Relaxed surfaces of Ta15N24Si6Cu (P-62m)

Miller indices refer to the conventional cell with roughly a = 5.1 Å, c = 22.5 Å. A slab's termination, or an adsorbate's site, needn't be the most stable one. Unless it was free, the lattice is the bulk crystal's, which may come from another functional.

A (20-21) slab (5 Cu, 120 N, 30 Si and 75 Ta atoms), relaxed in r2SCAN with the first 96 atoms held:
230
Lattice="5.0977 0 0 2.5489 45.02 0 0 0 27.6655" pbc="T T F"
Ta 4.248 24.733 11.571
N 3.398 40.016 11.599
N 5.948 26.143 11.71
Ta 6.797 41.426 11.737
N 5.098 12.496 11.843
Si 3.415 13.03 11.925
Ta 4.251 27.599 11.853
N 3.398 42.868 11.879
N 5.958 28.861 11.977
Ta 6.797 44.298 12.02
N 3.393 14.717 12.053
Si 5.914 30.544 12.143
N 0.85 0.709 12.161
Ta 1.698 15.978 12.189
N 2.549 31.121 12.2
Ta 4.248 2.151 12.303
N 3.398 17.434 12.329
N 0.849 3.561 12.443
Cu 2.549 33.007 12.386
Ta 1.699 18.844 12.469
Ta 4.247 5.017 12.583
N 3.398 20.286 12.611
N 2.549 34.894 12.572
Si 5.914 35.471 12.629
N 0.844 6.278 12.719
Si 0.866 7.965 12.847
Ta 1.699 21.716 12.752
N 5.958 37.154 12.795
N 2.549 8.499 12.928
N 3.398 23.147 12.893
Ta 4.251 38.416 12.919
Ta 1.699 24.589 13.035
N 5.948 39.871 13.062
N 3.398 25.999 13.173
Ta 4.248 41.281 13.201
N 2.549 12.351 13.308
Si 0.866 12.891 13.332
Ta 1.698 27.454 13.32
N 5.947 42.723 13.343
N 3.393 28.717 13.433
N 0.844 14.571 13.536
Ta 4.248 44.154 13.484
N 3.399 0.565 13.625
Ta 4.247 15.834 13.649
Si 3.415 30.397 13.637
N 5.098 30.937 13.661
Ta 1.699 2.007 13.767
N 5.947 17.289 13.795
N 3.399 3.417 13.906
Ta 4.248 18.699 13.933
Ta 1.702 4.872 14.05
N 5.098 34.789 14.04
N 5.947 20.141 14.076
Si 3.415 35.323 14.122
N 3.409 6.134 14.174
Ta 4.248 21.572 14.217
N 3.393 37.011 14.25
Si 3.365 7.818 14.34
N 5.098 8.394 14.397
N 5.947 23.003 14.358
Ta 6.796 38.272 14.386
Ta 4.248 24.445 14.499
N 3.398 39.727 14.526
Cu 5.098 10.281 14.583
N 5.947 25.855 14.639
Ta 6.797 41.137 14.666
N 5.098 12.168 14.769
Si 3.365 12.744 14.825
Ta 4.247 27.31 14.779
N 3.398 42.579 14.808
N 5.942 28.571 14.915
Ta 6.797 44.01 14.949
N 3.409 14.428 14.991
Si 5.964 30.258 15.043
N 0.85 0.421 15.09
Ta 1.702 15.69 15.116
N 2.549 30.793 15.125
Ta 4.248 1.863 15.232
N 3.399 17.145 15.259
N 0.849 3.273 15.37
Ta 1.699 18.555 15.398
Ta 4.247 4.728 15.517
N 3.399 19.997 15.54
N 2.549 34.645 15.505
Si 5.964 35.185 15.529
N 0.844 5.991 15.629
Ta 1.699 21.428 15.681
N 5.942 36.865 15.733
Si 0.866 7.671 15.833
N 3.399 22.858 15.822
Ta 4.247 38.128 15.845
N 2.549 8.21 15.857
Ta 1.699 24.301 15.964
N 5.947 39.583 15.992
N 3.399 25.71 16.103
Ta 4.248 40.993 16.13
N 5.844 15.148 7.481
N 2.498 12.806 7.589
Si 1.057 13.534 7.787
Ta 4.423 16.432 7.858
N 5.805 17.9 8.103
Ta 4.328 19.298 8.17
N 5.81 20.708 8.389
Ta 4.349 22.139 8.461
N 5.815 23.554 8.666
Ta 4.336 24.984 8.729
Si 3.399 13.3 8.894
N 5.813 26.365 8.935
N 5.854 29.162 8.865
N 5.084 12.816 8.964
N 3.368 15.051 9.024
Ta 4.421 27.846 8.989
Ta 1.666 16.279 9.237
N 3.344 17.727 9.349
N 2.503 31.43 9.378
Ta 4.429 2.361 9.519
Ta 1.664 19.14 9.538
Si 6.154 30.699 9.453
N 0.779 6.485 9.577
N 0.767 3.744 9.666
Ta 4.359 5.142 9.679
N 3.36 20.574 9.669
N 2.51 35.154 9.741
N 5.858 37.477 9.684
Ta 1.677 22.006 9.803
N 3.367 23.436 9.952
Si 6.16 35.856 9.958
N 2.477 8.833 10.126
Ta 1.676 24.87 10.096
Ta 4.438 38.755 10.068
Si 1.015 8.023 10.168
Cu 2.492 10.695 10.219
N 3.354 26.295 10.204
N 5.841 40.197 10.303
Ta 4.347 41.596 10.35
N 2.559 12.615 10.417
Ta 1.672 27.733 10.373
N 3.371 28.974 10.405
Si 0.835 13.164 10.462
N 0.86 14.877 10.576
Si 3.393 30.723 10.585
N 5.848 43.009 10.588
Ta 4.366 44.4 10.634
N 3.337 0.902 10.73
Ta 4.231 16.13 10.707
N 5.079 31.174 10.742
Ta 1.702 2.283 10.876
N 3.403 3.682 10.949
N 5.946 17.57 10.875
Ta 4.231 18.987 11.014
Ta 1.678 5.145 11.089
N 3.36 6.382 11.131
N 5.085 35.134 11.126
Si 3.399 35.605 11.064
N 5.944 20.426 11.166
N 3.381 37.356 11.239
Ta 4.24 21.86 11.295
Si 3.387 8.1 11.388
N 5.948 23.292 11.447
Ta 6.782 38.577 11.443
N 5.077 8.573 11.462
N 2.552 12.116 16.224
Si 0.87 12.616 16.281
Ta 1.685 27.154 16.268
N 5.928 42.428 16.283
N 3.413 28.406 16.397
Ta 4.233 43.858 16.449
N 0.836 14.313 16.482
Si 3.384 30.123 16.506
N 3.372 0.27 16.566
Ta 4.219 15.562 16.604
N 5.112 30.663 16.555
Ta 1.681 1.706 16.708
N 5.938 17.005 16.72
Cu 5.078 32.582 16.738
N 5.081 34.442 16.814
Si 3.59 35.186 16.789
N 3.361 3.133 16.874
Ta 4.222 18.421 16.854
Ta 1.671 4.57 16.998
N 5.944 19.859 16.974
Ta 4.234 21.286 17.124
N 3.363 5.803 17.223
Ta 6.959 38.05 17.228
Si 3.389 7.54 17.29
N 5.077 8.023 17.303
N 5.947 22.719 17.261
N 3.294 39.487 17.286
Ta 4.215 24.146 17.446
N 3.342 36.724 17.364
Ta 6.916 40.862 17.506
N 5.903 25.536 17.637
N 3.282 42.306 17.576
N 5.074 11.993 17.672
Ta 4.217 27.008 17.742
Si 3.388 12.474 17.767
Ta 6.903 43.726 17.784
N 0.725 0.135 17.859
N 5.923 28.228 17.955
N 2.54 30.467 18.007
Ta 4.342 1.547 18.073
N 0.726 2.949 18.138
N 3.349 14.185 18.065
Ta 1.65 15.437 18.081
Si 5.953 29.983 18.079
N 3.331 16.877 18.256
Ta 1.652 18.3 18.34
Ta 4.405 4.37 18.374
Si 1.013 7.269 18.487
N 3.347 19.727 18.47
Ta 1.709 21.151 18.566
N 2.489 8.027 18.67
N 3.374 22.501 18.694
N 0.763 5.661 18.786
Cu 2.424 9.875 18.85
Ta 1.733 24.009 18.884
N 3.271 25.384 18.887
N 2.478 11.724 19.016
Si 1.006 12.511 18.977
Ta 1.886 26.85 19.125
Si 3.613 29.75 19.182
N 5.053 30.482 19.382
Ta 4.381 15.371 19.473
N 5.781 16.822 19.515
N 3.32 28.136 19.49
N 5.845 14.023 19.607
Ta 4.308 18.226 19.695
N 5.757 19.664 19.763
Ta 4.532 21.313 19.969
N 5.992 22.489 20.061
